Relaxed structures from a DFT study of the reaction O-Hf(NEt2)3* + H2O → O-Hf(NEt2)2(OH)* + HNEt2 (co-reactant's ligand exchange; following O-H* + Hf(NEt2)4 → O-Hf(NEt2)3* + HNEt2; the grafted Hf is bonded to one O and one OH of the surface) on α-cristobalite SiO2(101) with 4.9 single silanols per nm²

They can include metastable forms and reference structures, such as a clean host or a free molecule. Learned potentials proposed many of the starting structures, and made any amorphous part.

A slab (C12H47HfN3O65Si32), relaxed in r2SCAN+rVV10 with the first 40 atoms held:
160
Lattice="12.8567 0 0 -2.0524 12.6918 0 0 0 27.5" pbc="T T F"
H 7.08 2.814 6
H 3.353 5.987 6
H -0.375 9.16 6
H 8.755 12.333 6
H 1.73 0.184 6.474
H 10.859 3.357 6.474
H 7.132 6.53 6.474
H 3.405 9.703 6.474
O 5.86 1.102 7.332
O 2.133 4.275 7.332
O 11.262 7.448 7.332
O 7.535 10.621 7.332
Si 6.589 2.542 7.355
Si 2.862 5.715 7.355
Si -0.866 8.888 7.355
Si 8.264 12.061 7.355
Si 2.254 0.294 7.843
O 9.266 0.518 7.774
Si 11.383 3.467 7.843
O 5.539 3.691 7.774
Si 7.656 6.64 7.843
O 1.812 6.864 7.774
Si 3.929 9.813 7.843
O 10.942 10.037 7.774
O 0 2.816 7.898
O 9.129 5.989 7.898
O 5.402 9.162 7.898
O 1.675 12.335 7.898
Si 5.232 0.017 8.345
O 2.383 1.84 8.29
Si 1.505 3.19 8.345
O 11.512 5.013 8.29
Si 10.634 6.363 8.345
O 7.785 8.186 8.29
Si 6.907 9.536 8.345
O 4.058 11.358 8.29
O 7.806 2.577 8.414
O 4.078 5.75 8.414
O 0.351 8.923 8.414
O 9.48 12.096 8.414
Si 5.37 4.894 8.841
Si 1.654 8.063 8.848
Si 9.107 1.72 8.858
O 10.408 2.677 8.865
O 6.683 5.837 8.869
O 2.953 9.023 8.863
Si 10.783 11.237 8.856
O -0.776 12.196 8.862
O 5.234 0.691 9.807
O 1.531 3.826 9.827
O 10.649 6.968 9.843
O 6.929 10.172 9.83
O 5.081 4.331 10.325
O 1.506 7.441 10.329
O 8.945 1.17 10.374
O 10.614 10.657 10.353
O 5.628 8.392 11.246
O 1.809 11.646 11.198
Si 4.603 0.386 11.258
O 0.164 2.104 11.253
Si 0.922 3.536 11.288
O 9.303 5.265 11.328
Si 10.058 6.702 11.319
Si 6.337 9.848 11.292
O 3.584 1.553 11.692
O -0.119 4.71 11.677
O 9.018 7.872 11.704
O 5.26 10.982 11.707
O 7.143 3.772 11.821
Si 5.672 4.438 11.817
Si 2.034 7.66 11.845
Si 9.441 1.314 11.913
Si -1.709 10.818 11.879
O 10.928 0.738 12.129
O 3.509 7.034 12.084
O -0.232 10.207 12.074
O 2.154 9.225 12.187
O 5.839 0.405 12.304
Si 8.612 4.202 12.332
O 5.879 5.975 12.303
O -1.617 12.377 12.296
Si 12.484 1.076 12.392
O 9.492 2.858 12.403
O 2.092 3.571 12.396
O 11.259 6.74 12.401
Si 5.055 7.374 12.375
O 7.515 9.904 12.392
Si 1.318 10.603 12.354
Si 5.054 12.21 12.731
O 8.42 0.448 12.827
Si 3.388 2.7 12.829
O 4.697 3.663 12.836
Si -0.272 5.889 12.776
O 0.997 6.885 12.81
Si 8.824 9.045 12.815
O 10.119 10.01 12.83
O 8.511 4.842 13.839
O 5.251 8.047 13.846
O 1.622 11.247 13.779
O -0.164 1.762 13.857
H 7.785 5.469 13.94
H 0.741 1.755 14.201
H 6.161 8.154 14.16
O 4.63 11.649 14.22
H 6.139 1.532 14.291
O 3.051 2.096 14.278
O -0.483 5.277 14.269
O 8.459 8.429 14.261
H -0.422 4.322 14.372
H 4.935 10.783 14.529
H 2.595 8.545 14.616
H 9.111 7.848 14.734
H 3.745 1.625 14.855
H 9.65 5.832 15.005
H -1.01 10.261 15.046
H 10.578 11.477 15.243
H -0.096 12.589 15.199
C 6.014 1.805 15.339
H 5.679 2.852 15.322
H 10.948 6.532 15.337
H 8.09 2.35 15.477
O 9.995 6.615 15.464
Hf 2.498 11.624 15.531
C 2.268 8.377 15.644
C -1.427 11 15.734
H 2.048 7.314 15.751
H 1.337 8.929 15.805
N 4.93 0.984 15.908
H 6.441 10.429 15.881
C 7.37 1.743 16.032
H 7.752 0.721 16.066
C -0.374 12.037 16.105
H 4.245 8.197 16.415
N 3.671 10.226 16.47
C 3.357 8.81 16.608
H 11.053 10.472 16.612
N 0.845 11.468 16.68
H 1.241 0.092 16.783
H 6.178 9.005 16.893
C 6.157 10.095 16.883
H 7.326 2.134 17.049
H 4.57 2.647 17.144
H 3.327 1.405 17.2
C 4.41 1.561 17.167
C 4.794 10.645 17.305
H 4.845 11.739 17.301
H 3.05 8.597 17.646
H 6.934 10.444 17.566
H 0.081 9.807 17.742
C 0.646 10.735 17.922
H 1.631 10.424 18.28
C 5.015 0.985 18.443
H 4.604 10.357 18.352
H 6.093 1.134 18.489
H 2.766 12.603 18.509
H -1.102 11.735 18.762
C -0.062 11.527 19.018
H 0.439 12.479 19.199
H 4.57 1.457 19.323
H -0.061 10.957 19.949

A slab (C12H47HfN3O65Si32), relaxed in r2SCAN+rVV10 with the first 40 atoms held:
160
Lattice="12.8567 0 0 -2.0524 12.6918 0 0 0 27.5" pbc="T T F"
H 7.08 2.814 6
H 3.353 5.987 6
H -0.375 9.16 6
H 8.755 12.333 6
H 1.73 0.184 6.474
H 10.859 3.357 6.474
H 7.132 6.53 6.474
H 3.405 9.703 6.474
O 5.86 1.102 7.332
O 2.133 4.275 7.332
O 11.262 7.448 7.332
O 7.535 10.621 7.332
Si 6.589 2.542 7.355
Si 2.862 5.715 7.355
Si -0.866 8.888 7.355
Si 8.264 12.061 7.355
Si 2.254 0.294 7.843
O 9.266 0.518 7.774
Si 11.383 3.467 7.843
O 5.539 3.691 7.774
Si 7.656 6.64 7.843
O 1.812 6.864 7.774
Si 3.929 9.813 7.843
O 10.942 10.037 7.774
O 0 2.816 7.898
O 9.129 5.989 7.898
O 5.402 9.162 7.898
O 1.675 12.335 7.898
Si 5.232 0.017 8.345
O 2.383 1.84 8.29
Si 1.505 3.19 8.345
O 11.512 5.013 8.29
Si 10.634 6.363 8.345
O 7.785 8.186 8.29
Si 6.907 9.536 8.345
O 4.058 11.358 8.29
O 7.806 2.577 8.414
O 4.078 5.75 8.414
O 0.351 8.923 8.414
O 9.48 12.096 8.414
Si 1.653 8.065 8.847
Si 9.107 1.718 8.853
O 10.406 2.677 8.865
Si 5.377 4.891 8.851
O 6.68 5.846 8.864
O 2.952 9.023 8.863
Si 10.782 11.238 8.851
O -0.777 12.198 8.862
O 5.225 0.695 9.806
O 1.51 3.829 9.831
O 10.63 6.994 9.83
O 6.923 10.188 9.823
O 8.942 1.124 10.349
O 5.176 4.308 10.342
O 1.49 7.453 10.333
O 10.614 10.646 10.343
O 5.523 8.497 11.244
O 1.736 11.726 11.221
Si 4.563 0.451 11.254
O 0.078 2.183 11.283
Si 0.873 3.593 11.291
O 9.228 5.353 11.331
Si 9.987 6.781 11.292
Si 6.288 9.921 11.278
O 3.57 1.655 11.65
O 8.979 7.987 11.641
O -0.14 4.803 11.659
O 5.242 11.1 11.653
Si 1.998 7.713 11.848
Si 9.434 1.337 11.879
Si 5.686 4.508 11.865
Si -1.732 10.858 11.867
O 10.899 0.72 12.149
O 7.147 3.855 12.067
O 3.458 7.086 12.129
O -0.268 10.234 12.116
O 9.542 2.902 12.243
O 5.842 6.072 12.231
O 2.124 9.285 12.156
O -1.613 12.428 12.223
O 5.781 0.468 12.322
Si 12.449 1.099 12.393
O 2.03 3.621 12.416
Si 8.673 4.257 12.393
O 11.189 6.833 12.379
Si 5.012 7.446 12.373
O 7.449 9.968 12.397
Si 1.282 10.655 12.363
Si -0.343 5.988 12.737
Si 5.023 12.293 12.712
O 8.373 0.552 12.826
Si 3.358 2.775 12.813
O 4.637 3.77 12.844
O 0.939 6.963 12.821
Si 8.776 9.124 12.789
O 10.067 10.101 12.828
O 5.239 8.104 13.846
O 1.604 11.27 13.797
O -0.179 1.71 13.885
O 8.768 4.828 13.908
H 0.74 1.74 14.188
O -0.694 5.398 14.228
H 6.147 8.086 14.184
O 8.452 8.487 14.235
O 4.617 11.685 14.191
H 6.138 1.599 14.283
O 3.035 2.131 14.25
H 9.648 4.965 14.272
H 4.962 10.825 14.473
H -0.163 4.67 14.564
H 2.607 8.593 14.611
H 9.19 8.066 14.727
H 3.739 1.669 14.82
H -0.94 10.333 14.96
H 11.225 6.864 15.212
H 10.602 11.484 15.215
H -0.09 12.65 15.23
C 6.011 1.859 15.334
H 5.679 2.907 15.326
H 8.084 2.404 15.483
Hf 2.511 11.668 15.526
O 10.669 7.579 15.556
C 2.294 8.407 15.64
H 11.232 8.361 15.556
H 2.099 7.337 15.737
C -1.39 11.015 15.689
H 1.355 8.941 15.819
N 4.923 1.033 15.892
H 6.438 10.559 15.899
H 7.749 0.763 16.041
C 7.366 1.785 16.027
C -0.365 12.061 16.112
H 4.28 8.254 16.393
N 3.67 10.272 16.475
H 11.103 10.442 16.546
C 3.383 8.85 16.6
N 0.857 11.497 16.683
H 1.221 0.081 16.809
H 6.207 9.111 16.883
C 6.158 10.2 16.893
C 4.375 1.617 17.135
H 7.322 2.157 17.051
H 4.512 2.706 17.096
H 3.295 1.439 17.157
C 4.779 10.71 17.316
H 4.802 11.806 17.323
H 3.088 8.621 17.638
H 6.921 10.558 17.588
H 0.105 9.817 17.731
C 0.662 10.751 17.918
H 1.649 10.444 18.272
C 4.973 1.076 18.43
H 4.593 10.408 18.36
H 4.801 0 18.511
H 6.046 1.252 18.49
H -1.095 11.728 18.769
C -0.053 11.523 19.023
H 0.442 12.476 19.216
H 4.502 1.552 19.294
H -0.05 10.94 19.946

A slab (C12H47HfN3O65Si32), relaxed in r2SCAN+rVV10 with the first 40 atoms held:
160
Lattice="12.8567 0 0 -2.0524 12.6918 0 0 0 27.5" pbc="T T F"
H 7.08 2.814 6
H 3.353 5.987 6
H -0.375 9.16 6
H 8.755 12.333 6
H 1.73 0.184 6.474
H 10.859 3.357 6.474
H 7.132 6.53 6.474
H 3.405 9.703 6.474
O 5.86 1.102 7.332
O 2.133 4.275 7.332
O 11.262 7.448 7.332
O 7.535 10.621 7.332
Si 6.589 2.542 7.355
Si 2.862 5.715 7.355
Si -0.866 8.888 7.355
Si 8.264 12.061 7.355
Si 2.254 0.294 7.843
O 9.266 0.518 7.774
Si 11.383 3.467 7.843
O 5.539 3.691 7.774
Si 7.656 6.64 7.843
O 1.812 6.864 7.774
Si 3.929 9.813 7.843
O 10.942 10.037 7.774
O 0 2.816 7.898
O 9.129 5.989 7.898
O 5.402 9.162 7.898
O 1.675 12.335 7.898
Si 5.232 0.017 8.345
O 2.383 1.84 8.29
Si 1.505 3.19 8.345
O 11.512 5.013 8.29
Si 10.634 6.363 8.345
O 7.785 8.186 8.29
Si 6.907 9.536 8.345
O 4.058 11.358 8.29
O 7.806 2.577 8.414
O 4.078 5.75 8.414
O 0.351 8.923 8.414
O 9.48 12.096 8.414
Si 9.109 1.723 8.844
O 10.409 2.679 8.862
Si 5.377 4.89 8.851
O 6.677 5.849 8.864
Si 1.65 8.064 8.854
O 2.953 9.019 8.865
Si 10.777 11.239 8.855
O -0.773 12.189 8.865
O 1.548 3.864 9.803
O 10.674 7.016 9.817
O 6.901 10.16 9.835
O 5.236 0.605 9.855
O 8.939 1.153 10.34
O 5.199 4.284 10.34
O 1.457 7.479 10.347
O 10.543 10.694 10.357
O 0.183 2.115 11.183
Si 0.887 3.573 11.235
O 9.152 5.393 11.202
Si 4.632 0.381 11.338
Si 9.989 6.778 11.251
O 5.445 8.573 11.344
Si 6.265 9.974 11.307
O 1.788 11.664 11.395
O -0.197 4.72 11.572
O 9.005 8.005 11.592
O 3.611 1.599 11.672
O 5.303 11.216 11.658
Si 9.452 1.42 11.851
Si 5.689 4.518 11.866
Si 1.921 7.651 11.889
Si 11.07 10.861 11.881
O -0.329 10.201 12.02
O 10.918 0.789 12.087
O 7.158 3.905 12.133
O 3.4 7.041 12.122
O 9.596 2.996 12.179
O 5.81 6.095 12.181
Si 12.467 1.129 12.342
O 2.058 3.648 12.345
Si 8.699 4.327 12.339
O 2.019 9.198 12.323
O -1.642 12.419 12.307
O 11.141 6.73 12.387
Si 4.938 7.439 12.383
O 7.455 9.97 12.401
O 5.801 0.438 12.455
Si 1.186 10.583 12.451
Si -0.407 5.841 12.723
O 8.396 0.717 12.829
Si 3.359 2.777 12.751
O 4.642 3.76 12.844
O 0.877 6.817 12.807
Si 8.763 9.101 12.76
Si 5.128 12.339 12.828
O 10.036 10.095 12.864
O -0.191 1.896 13.774
O 8.927 4.997 13.811
O 5.108 7.962 13.918
O 1.269 11.156 13.945
H 0.703 1.859 14.147
H 9.838 4.965 14.137
O -0.746 5.089 14.132
O 2.948 2.151 14.201
H -0.472 4.165 14.195
H 6.008 8.166 14.208
O 8.42 8.345 14.162
H 8.736 7.439 14.258
O 5.104 11.736 14.305
H 3.265 1.272 14.427
H 4.532 10.939 14.592
H -0.598 12.46 14.815
H 3.917 9.11 14.902
H -0.875 9.359 14.894
H 5.118 0.675 15.014
H 2.394 7.097 15.039
H -0.438 7.652 14.962
O 3.648 9.957 15.281
C -0.907 8.462 15.519
H 9.926 12.523 15.505
H 6.291 2.708 15.562
H 10.897 8.216 15.683
H 7.383 1.343 15.811
Hf 1.836 10.785 15.813
C -0.808 12.575 15.882
H 1.123 6.313 15.976
C 2.113 6.768 16.042
H 10.606 10.954 15.955
C 5.29 0.885 16.075
H 1.241 0.967 16.09
C 6.476 1.828 16.18
C 10.649 12.027 16.154
H 4.285 11.869 16.337
H 2.82 5.994 16.355
H 4.382 1.329 16.486
N 0.268 11.912 16.613
N 1.235 9.041 16.678
N 3.425 12.256 16.729
C -0.182 8.696 16.839
C 2.135 7.94 17.018
H 3.155 8.328 17.079
H 6.644 2.169 17.202
H 10.334 12.197 17.186
H -0.693 9.498 17.381
H -0.261 7.795 17.462
H 1.881 7.574 18.025
C 0.096 11.989 18.059
C 3.605 12.332 18.194
H 1.149 1.214 18.323
H 2.904 1.33 18.297
H 4.676 10.459 18.333
H 6.518 0.273 18.431
H -0.805 11.444 18.377
H 0.928 11.454 18.534
H 4.772 0.12 18.614
C 2.067 0.712 18.631
H 2.937 10.304 18.594
C 3.805 10.946 18.776
H 2.076 0.683 19.723
H 3.958 11.005 19.853

A slab (C12H47HfN3O65Si32), relaxed in r2SCAN+rVV10 with the first 40 atoms held:
160
Lattice="12.8567 0 0 -2.0524 12.6918 0 0 0 27.5" pbc="T T F"
H 7.08 2.814 6
H 3.353 5.987 6
H -0.375 9.16 6
H 8.755 12.333 6
H 1.73 0.184 6.474
H 10.859 3.357 6.474
H 7.132 6.53 6.474
H 3.405 9.703 6.474
O 5.86 1.102 7.332
O 2.133 4.275 7.332
O 11.262 7.448 7.332
O 7.535 10.621 7.332
Si 6.589 2.542 7.355
Si 2.862 5.715 7.355
Si -0.866 8.888 7.355
Si 8.264 12.061 7.355
Si 2.254 0.294 7.843
O 9.266 0.518 7.774
Si 11.383 3.467 7.843
O 5.539 3.691 7.774
Si 7.656 6.64 7.843
O 1.812 6.864 7.774
Si 3.929 9.813 7.843
O 10.942 10.037 7.774
O 0 2.816 7.898
O 9.129 5.989 7.898
O 5.402 9.162 7.898
O 1.675 12.335 7.898
Si 5.232 0.017 8.345
O 2.383 1.84 8.29
Si 1.505 3.19 8.345
O 11.512 5.013 8.29
Si 10.634 6.363 8.345
O 7.785 8.186 8.29
Si 6.907 9.536 8.345
O 4.058 11.358 8.29
O 7.806 2.577 8.414
O 4.078 5.75 8.414
O 0.351 8.923 8.414
O 9.48 12.096 8.414
Si 9.1 1.718 8.846
Si 5.382 4.894 8.849
Si 1.652 8.064 8.85
O 10.408 2.667 8.869
O 6.68 5.853 8.863
O 2.952 9.022 8.862
Si 10.781 11.238 8.857
O -0.777 12.198 8.863
O 5.224 0.693 9.809
O 10.672 7.001 9.826
O 6.931 10.192 9.821
O 1.508 3.78 9.851
O 8.839 1.133 10.327
O 5.23 4.317 10.349
O 1.485 7.456 10.336
O 10.613 10.66 10.357
O 9.301 5.285 11.249
O 5.514 8.492 11.214
O 1.733 11.727 11.226
Si 4.573 0.444 11.26
Si 0.9 3.585 11.334
Si 10.036 6.728 11.278
Si 6.291 9.907 11.268
O 0.119 2.175 11.433
O 8.978 7.9 11.625
O 3.598 1.654 11.682
O -0.098 4.813 11.66
O 5.247 11.076 11.662
Si 9.416 1.289 11.828
O 10.87 0.612 11.907
Si 5.749 4.538 11.867
Si 1.983 7.709 11.856
Si -1.75 10.847 11.893
O 7.213 3.909 12.117
O 3.451 7.082 12.122
O -0.274 10.242 12.128
O 9.571 2.841 12.243
O 5.863 6.104 12.241
O 2.116 9.283 12.161
O 5.794 0.452 12.326
O -1.665 12.402 12.311
Si 12.343 1.051 12.422
O 2.091 3.647 12.431
Si 8.77 4.236 12.37
O 11.189 6.779 12.409
Si 4.997 7.459 12.357
O 7.459 9.923 12.385
Si 1.276 10.654 12.366
Si 8.775 9.052 12.746
Si 5.031 12.272 12.716
O 8.388 0.52 12.827
Si 3.422 2.806 12.813
O 4.708 3.785 12.837
Si -0.326 5.954 12.792
O 0.936 6.966 12.839
O 10.059 10.025 12.822
O 5.215 8.147 13.823
O 1.615 11.279 13.796
O 12.192 1.554 13.939
O 9.001 4.881 13.851
H 6.13 8.159 14.139
H 9.914 4.859 14.173
O -0.644 5.302 14.241
O 8.409 8.367 14.183
O 4.625 11.664 14.198
H 6.235 1.618 14.26
O 3.171 2.216 14.294
H -0.043 2.151 14.398
H 8.821 7.519 14.379
H 4.93 10.779 14.445
H -0.011 4.668 14.626
H 2.562 8.619 14.62
H 3.901 1.717 14.861
H 1.838 2.929 15.027
H -1.031 10.444 15.035
H 1.98 0.071 15.156
H 10.592 11.703 15.193
C 6.117 1.87 15.313
H 5.844 2.935 15.317
O 0.953 3.27 15.317
H 8.221 2.275 15.47
Hf 2.508 11.712 15.513
C 2.229 8.449 15.645
H 2.013 7.384 15.746
C -1.437 11.207 15.702
N 4.973 1.101 15.847
H 1.294 8.996 15.8
H 7.778 0.664 16.031
C 7.461 1.709 16.013
H 6.395 10.641 15.974
C -0.361 12.222 16.065
H 0.888 3.081 16.257
H 4.202 8.279 16.431
N 3.61 10.301 16.496
C 3.307 8.883 16.62
H 11.019 10.705 16.586
H 1.264 0.293 16.736
N 0.843 11.636 16.658
H 6.127 9.144 16.877
C 6.091 10.232 16.941
H 7.438 2.086 17.036
H 4.599 2.791 17.041
H 3.356 1.544 17.105
C 4.439 1.705 17.087
C 4.707 10.732 17.356
H 4.728 11.828 17.379
H 2.993 8.663 17.654
H 0.025 10 17.717
H 6.842 10.544 17.671
C 0.613 10.913 17.9
H 1.587 10.578 18.268
C 5.013 1.163 18.392
H 4.508 10.415 18.393
H 4.814 0.092 18.483
H 6.089 1.316 18.464
H -1.113 11.968 18.717
C -0.084 11.726 18.988
H 4.545 1.659 19.246
H 0.446 12.662 19.179
H -0.115 11.156 19.918

A slab (C12H45HfN3O64Si32), relaxed in r2SCAN+rVV10 with the first 40 atoms held:
157
Lattice="12.8567 0 0 -2.0524 12.6918 0 0 0 27.5" pbc="T T F"
H 7.08 2.814 6
H 3.353 5.987 6
H -0.375 9.16 6
H 8.755 12.333 6
H 1.73 0.184 6.474
H 10.859 3.357 6.474
H 7.132 6.53 6.474
H 3.405 9.703 6.474
O 5.86 1.102 7.332
O 2.133 4.275 7.332
O 11.262 7.448 7.332
O 7.535 10.621 7.332
Si 6.589 2.542 7.355
Si 2.862 5.715 7.355
Si -0.866 8.888 7.355
Si 8.264 12.061 7.355
Si 2.254 0.294 7.843
O 9.266 0.518 7.774
Si 11.383 3.467 7.843
O 5.539 3.691 7.774
Si 7.656 6.64 7.843
O 1.812 6.864 7.774
Si 3.929 9.813 7.843
O 10.942 10.037 7.774
O 0 2.816 7.898
O 9.129 5.989 7.898
O 5.402 9.162 7.898
O 1.675 12.335 7.898
Si 5.232 0.017 8.345
O 2.383 1.84 8.29
Si 1.505 3.19 8.345
O 11.512 5.013 8.29
Si 10.634 6.363 8.345
O 7.785 8.186 8.29
Si 6.907 9.536 8.345
O 4.058 11.358 8.29
O 7.806 2.577 8.414
O 4.078 5.75 8.414
O 0.351 8.923 8.414
O 9.48 12.096 8.414
Si 5.38 4.895 8.847
Si 9.105 1.718 8.857
O 10.407 2.674 8.865
O 6.68 5.851 8.863
Si 1.651 8.063 8.85
O 2.952 9.021 8.863
Si 10.781 11.238 8.853
O -0.777 12.196 8.863
O 5.226 0.666 9.821
O 1.522 3.807 9.838
O 10.654 7.007 9.822
O 6.921 10.193 9.819
O 5.198 4.325 10.344
O 1.469 7.453 10.334
O 10.593 10.658 10.348
O 8.917 1.151 10.363
O 9.209 5.331 11.231
O 5.432 8.547 11.212
Si 4.541 0.46 11.267
O 0.037 2.174 11.272
Si 0.847 3.579 11.283
Si 9.977 6.758 11.259
Si 6.238 9.949 11.254
O 1.688 11.75 11.268
O 3.57 1.701 11.606
O -0.158 4.808 11.598
O 8.941 7.952 11.589
O 5.221 11.154 11.603
Si 9.377 1.355 11.905
Si 5.661 4.576 11.874
Si 1.929 7.716 11.866
Si 11.067 10.858 11.886
O 7.124 3.955 12.148
O -0.324 10.25 12.145
O 10.843 0.745 12.173
O 5.799 6.146 12.221
O 3.397 7.106 12.159
O 2.051 9.289 12.166
O 9.482 2.918 12.292
O -1.692 12.425 12.266
O 5.736 0.491 12.364
Si 12.396 1.114 12.4
O 1.975 3.585 12.442
Si 8.675 4.313 12.381
O 11.132 6.787 12.392
Si 4.943 7.505 12.36
O 7.395 9.95 12.385
Si 1.227 10.666 12.401
Si -0.391 5.937 12.737
Si 8.719 9.083 12.73
Si 4.974 12.293 12.72
O 8.319 0.563 12.849
Si 3.35 2.795 12.791
O 4.581 3.847 12.82
O 0.869 6.947 12.822
O 9.992 10.071 12.811
O 8.917 5.017 13.835
O 5.194 8.194 13.819
O 1.548 11.257 13.841
O -0.229 1.765 13.878
H 6.302 2.362 14.133
H 6.114 8.192 14.124
H 0.675 1.72 14.218
O 3.114 2.109 14.228
H 9.83 4.989 14.155
O -0.733 5.226 14.165
O 8.366 8.363 14.151
O 4.573 11.585 14.151
H -0.312 4.38 14.348
H 8.72 7.478 14.295
H 4.905 10.7 14.355
H 2.643 8.61 14.597
H 3.853 1.678 14.74
H -1.088 10.263 14.967
C 6.492 2.602 15.179
H 10.5 11.476 15.194
H 7.519 2.968 15.257
H -0.17 12.576 15.279
H 5.824 3.418 15.461
H 2.198 7.253 15.624
C 2.333 8.335 15.607
Hf 2.403 11.577 15.624
H 6.954 0.583 15.71
C -1.523 10.966 15.681
H 1.361 8.796 15.808
N 4.899 0.882 16.085
C 6.288 1.377 16.057
H 6.307 10.852 16.118
C -0.477 11.972 16.143
H 4.317 8.242 16.387
H 10.928 10.392 16.516
C 3.384 8.774 16.61
N 3.584 10.214 16.575
N 0.721 11.367 16.72
H 3.044 1.423 16.895
H 4.241 2.699 16.942
H 6.188 9.271 16.904
H -0.933 12.68 16.851
C 4.102 1.618 17.083
H 6.613 1.605 17.08
C 6.051 10.343 17.051
C 4.624 10.677 17.487
H 3.085 8.468 17.626
H -0.031 9.61 17.626
H 4.539 11.765 17.601
H 6.77 10.667 17.808
C 0.482 10.546 17.9
H 1.458 10.252 18.294
C 4.423 1.249 18.528
H 4.445 10.256 18.489
H 4.279 0.177 18.682
H -1.357 11.407 18.699
H 5.45 1.499 18.798
C -0.323 11.23 19.001
H 3.765 1.785 19.215
H 0.117 12.19 19.275
H -0.346 10.597 19.891

A slab (C8H36HfN2O65Si32), relaxed in r2SCAN+rVV10 with the first 40 atoms held:
144
Lattice="12.8567 0 0 -2.0524 12.6918 0 0 0 27.5" pbc="T T F"
H 7.08 2.814 6
H 3.353 5.987 6
H -0.375 9.16 6
H 8.755 12.333 6
H 1.73 0.184 6.474
H 10.859 3.357 6.474
H 7.132 6.53 6.474
H 3.405 9.703 6.474
O 5.86 1.102 7.332
O 2.133 4.275 7.332
O 11.262 7.448 7.332
O 7.535 10.621 7.332
Si 6.589 2.542 7.355
Si 2.862 5.715 7.355
Si -0.866 8.888 7.355
Si 8.264 12.061 7.355
Si 2.254 0.294 7.843
O 9.266 0.518 7.774
Si 11.383 3.467 7.843
O 5.539 3.691 7.774
Si 7.656 6.64 7.843
O 1.812 6.864 7.774
Si 3.929 9.813 7.843
O 10.942 10.037 7.774
O 0 2.816 7.898
O 9.129 5.989 7.898
O 5.402 9.162 7.898
O 1.675 12.335 7.898
Si 5.232 0.017 8.345
O 2.383 1.84 8.29
Si 1.505 3.19 8.345
O 11.512 5.013 8.29
Si 10.634 6.363 8.345
O 7.785 8.186 8.29
Si 6.907 9.536 8.345
O 4.058 11.358 8.29
O 7.806 2.577 8.414
O 4.078 5.75 8.414
O 0.351 8.923 8.414
O 9.48 12.096 8.414
Si 1.651 8.062 8.849
Si 9.108 1.72 8.853
O 10.407 2.677 8.865
Si 5.379 4.893 8.852
O 6.679 5.85 8.863
O 2.951 9.021 8.863
Si 10.78 11.238 8.853
O -0.775 12.194 8.864
O 5.216 0.669 9.822
O 1.522 3.835 9.821
O 10.658 7.012 9.821
O 6.916 10.189 9.823
O 1.47 7.436 10.326
O 10.582 10.662 10.349
O 8.938 1.146 10.358
O 5.205 4.317 10.351
O 9.202 5.358 11.237
O 5.454 8.546 11.244
Si 4.555 0.467 11.281
O 0.089 2.177 11.265
Si 0.859 3.604 11.269
Si 9.987 6.775 11.261
Si 6.255 9.95 11.27
O 1.719 11.746 11.296
O 3.57 1.69 11.645
O -0.172 4.807 11.592
O 8.965 7.98 11.594
O 5.243 11.159 11.633
Si 9.424 1.372 11.888
Si 5.684 4.554 11.88
Si 1.945 7.689 11.853
Si 11.082 10.861 11.879
O 7.149 3.932 12.148
O 3.414 7.078 12.137
O 2.072 9.264 12.143
O -0.312 10.23 12.099
O 10.888 0.761 12.163
O 5.819 6.126 12.222
O 9.531 2.939 12.254
O -1.652 12.427 12.255
O 5.769 0.511 12.359
Si 12.444 1.121 12.395
O 2.013 3.658 12.395
Si 8.696 4.315 12.376
O 11.143 6.796 12.393
Si 4.956 7.481 12.369
O 7.42 9.968 12.392
Si 1.236 10.629 12.381
Si -0.386 5.936 12.736
Si 8.743 9.103 12.743
Si 5.016 12.33 12.72
O 8.36 0.598 12.841
Si 3.343 2.822 12.797
O 4.627 3.811 12.847
O 0.886 6.931 12.818
O 10.018 10.091 12.83
O 8.931 4.991 13.842
O 5.178 8.144 13.842
O -0.172 1.778 13.867
O 1.525 11.165 13.852
H 0.74 1.767 14.192
O 3.009 2.191 14.239
H 9.843 4.961 14.166
O -0.731 5.226 14.163
H 6.09 8.15 14.163
O 8.387 8.384 14.162
O 4.635 11.68 14.186
H 8.773 7.518 14.33
H -0.293 4.392 14.363
H 4.99 10.816 14.437
H 2.524 8.553 14.722
H 3.73 1.762 14.774
H -1.02 10.625 15.037
H 5.754 1.272 15.278
H 2.024 0.188 15.404
H 10.597 11.837 15.404
Hf 2.475 11.61 15.525
O 4.916 0.892 15.553
C 2.281 8.377 15.773
C -1.405 11.291 15.812
H 2.102 7.308 15.892
H 6.432 10.55 15.942
H 1.35 8.902 16.008
C -0.312 12.256 16.261
H 4.319 8.26 16.401
N 3.667 10.267 16.492
H 11.091 10.676 16.638
C 3.425 8.843 16.656
N 0.887 11.586 16.763
H 1.346 0.264 17.012
C 6.146 10.278 16.961
H 6.21 9.193 17.052
H 4.75 11.886 17.243
C 4.749 10.789 17.317
H 6.891 10.71 17.632
H 3.199 8.624 17.713
C 0.756 11.043 18.105
H 1.51 10.261 18.237
H -0.221 10.554 18.225
H 4.55 10.561 18.376
H 2.257 0.208 19.099
H 1.931 12.537 19.137
C 0.934 12.094 19.198
H 0.812 11.651 20.189
